Relaxed structures: Fm-3m Na2O(111) on I41/amd BaCu2O2(112)

4 cells of Na2O(111) on 1 of BaCu2O2(112), with [1-21] along [11-1]; the film is strained by +4.2% and −3.9% in the plane and +0.2% along its normal. The learned potential PET-MAD placed the film on the substrate, for up to three pairs of terminations. DFT then relaxed up to 6 Å on each side of the interface, with the rest of the substrate held and the rest of the film rigid, and the same atoms of each slab alone.

The interface (12 Ba, 24 Cu, 48 Na and 48 O atoms), relaxed in r2SCAN+rVV10:
132
Lattice="6.4295 0 0 0 8.0507 0 0 0 51.2" pbc="T T F"
O 2.097 3.774 6.836
Cu 0.6 4.772 6.777
O 5.758 6.007 6.918
Ba 3.591 5.542 7.934
Ba 0.251 7.869 8.203
Cu 1.831 2.728 8.253
Cu 6.06 3.548 8.506
Cu 3.141 0.823 9.838
O 1.629 1.827 9.822
O 4.842 3.99 9.847
O 4.72 7.975 9.813
O 1.451 6.064 9.892
Cu 6.22 5.235 10.223
Ba 2.744 4.033 11.337
Cu 4.451 6.958 11.32
Ba 5.963 1.958 11.369
Cu 1.253 7.082 11.378
O 0.904 0 12.88
Cu 2.431 1.006 12.944
Cu 5.646 5.032 12.944
O 4.119 6.038 12.88
O 3.958 2.013 13.009
O 0.743 4.025 13.009
Ba 5.298 0 14.514
Cu 0.476 3.019 14.514
Cu 3.691 3.019 14.514
Ba 2.084 6.038 14.514
O 0.21 2.013 16.018
O 3.425 4.025 16.018
O 3.263 0 16.148
Cu 1.737 1.006 16.083
Cu 4.951 5.032 16.083
O 0.048 6.038 16.148
Ba 4.604 2.013 17.653
Ba 1.389 4.025 17.653
Cu 2.997 7.044 17.653
Cu 6.211 7.044 17.653
O 5.945 0 19.157
Cu 1.042 1.006 19.222
Cu 4.257 5.032 19.222
O 2.73 6.038 19.157
O 2.569 2.013 19.287
O 5.783 4.025 19.287
Cu 5.386 3.052 20.769
Ba 3.928 7.995 20.796
Cu 2.261 2.904 20.865
Ba 0.754 5.992 20.86
Cu 0.426 1.225 21.784
O 5.16 1.993 22.23
O 5.084 5.758 22.324
O 1.795 8.038 22.281
O 2.009 3.841 22.433
Cu 3.569 4.764 22.366
Cu 0.562 7.934 23.734
Ba 6.404 3.716 23.903
Cu 4.85 6.679 23.873
Ba 3.14 1.506 24.112
O 0.793 1.602 24.99
O 4.305 7.51 25.35
Cu 5.897 0.442 25.67
Na 4.027 5.432 26.541
Na 0.775 6.46 26.92
Na 0.712 2.522 27.05
Na 3.67 0.418 27.27
O 6.016 4.597 27.555
O 5.928 0.539 27.731
O 2.712 2.393 27.903
O 2.725 6.549 28.016
Na 4.834 2.731 28.359
Na 1.887 4.49 28.552
Na 1.599 0.463 28.686
Na 4.98 6.548 28.669
Na 5.989 4.514 30.127
Na 5.867 0.625 30.162
Na 2.73 2.495 30.202
Na 2.698 6.536 30.262
O 1.617 0.524 31.016
O 4.883 2.572 30.953
O 1.661 4.526 30.989
O 4.883 6.572 30.978
Na 3.801 0.522 31.787
Na 0.601 2.546 31.792
Na 3.834 4.541 31.766
Na 0.575 6.572 31.781
Na 1.598 0.527 33.358
Na 4.813 2.54 33.358
Na 1.598 4.553 33.358
Na 4.813 6.565 33.358
O 3.759 0.527 34.153
O 0.544 2.54 34.153
O 3.759 4.553 34.153
O 0.544 6.565 34.153
Na 5.921 0.528 34.948
Na 2.706 2.541 34.948
Na 5.921 4.553 34.948
Na 2.706 6.566 34.948
Na 3.741 0.527 36.517
Na 0.526 2.54 36.517
Na 3.741 4.553 36.517
Na 0.526 6.565 36.517
O 5.902 0.527 37.312
O 2.688 2.54 37.312
O 5.902 4.553 37.312
O 2.688 6.565 37.312
Na 1.634 0.528 38.106
Na 4.849 2.541 38.106
Na 1.634 4.553 38.106
Na 4.849 6.566 38.106
Na 5.884 0.527 39.675
Na 2.67 2.54 39.675
Na 5.884 4.553 39.675
Na 2.67 6.565 39.675
O 1.607 0.527 40.465
O 4.822 2.54 40.465
O 1.607 4.553 40.465
O 4.822 6.565 40.465
Na 3.758 0.527 41.253
Na 0.544 2.539 41.253
Na 3.758 4.552 41.253
Na 0.544 6.565 41.253
Na 1.55 0.528 42.819
Na 4.764 2.54 42.819
Na 1.55 4.553 42.819
Na 4.764 6.566 42.819
O 3.706 0.529 43.627
O 0.491 2.542 43.627
O 3.706 4.554 43.627
O 0.491 6.567 43.627
Na 5.836 0.527 44.459
Na 2.621 2.54 44.459
Na 5.836 4.552 44.459
Na 2.621 6.565 44.459

The strained slab of Fm-3m Na2O(111) alone (48 Na and 24 O atoms), relaxed in r2SCAN+rVV10:
72
Lattice="6.4295 0 0 0 8.0507 0 0 0 30.72" pbc="T T F"
Na 3.842 0.525 6.63
Na 0.627 2.537 6.631
Na 3.842 4.551 6.63
Na 0.627 6.564 6.63
O 5.975 0.525 7.449
O 2.76 2.538 7.45
O 5.975 4.551 7.449
O 2.76 6.563 7.449
Na 1.703 0.526 8.244
Na 4.918 2.539 8.243
Na 1.703 4.551 8.242
Na 4.918 6.564 8.243
Na 5.918 0.527 9.816
Na 2.703 2.541 9.817
Na 5.918 4.552 9.817
Na 2.703 6.564 9.816
O 1.643 0.528 10.616
O 4.858 2.54 10.616
O 1.643 4.553 10.616
O 4.858 6.566 10.616
Na 3.798 0.528 11.41
Na 0.584 2.541 11.411
Na 3.799 4.554 11.411
Na 0.584 6.568 11.411
Na 1.584 0.53 12.982
Na 4.799 2.543 12.982
Na 1.584 4.556 12.982
Na 4.799 6.568 12.982
O 3.745 0.53 13.776
O 0.53 2.543 13.776
O 3.745 4.556 13.776
O 0.53 6.568 13.776
Na 5.907 0.531 14.571
Na 2.692 2.543 14.571
Na 5.907 4.556 14.571
Na 2.692 6.569 14.571
Na 3.727 0.53 16.14
Na 0.513 2.543 16.14
Na 3.727 4.556 16.14
Na 0.513 6.568 16.14
O 5.888 0.53 16.934
O 2.674 2.543 16.934
O 5.888 4.556 16.934
O 2.674 6.568 16.934
Na 1.62 0.531 17.73
Na 4.835 2.543 17.73
Na 1.62 4.556 17.73
Na 4.835 6.569 17.73
Na 5.871 0.53 19.299
Na 2.656 2.543 19.299
Na 5.871 4.556 19.299
Na 2.656 6.568 19.299
O 1.593 0.53 20.088
O 4.808 2.543 20.088
O 1.593 4.555 20.088
O 4.808 6.568 20.088
Na 3.745 0.53 20.876
Na 0.53 2.542 20.876
Na 3.745 4.555 20.876
Na 0.53 6.568 20.876
Na 1.536 0.531 22.442
Na 4.75 2.543 22.442
Na 1.536 4.556 22.442
Na 4.75 6.569 22.442
O 3.692 0.532 23.25
O 0.477 2.545 23.25
O 3.692 4.557 23.25
O 0.477 6.57 23.25
Na 5.822 0.53 24.082
Na 2.607 2.542 24.082
Na 5.822 4.555 24.082
Na 2.607 6.568 24.082
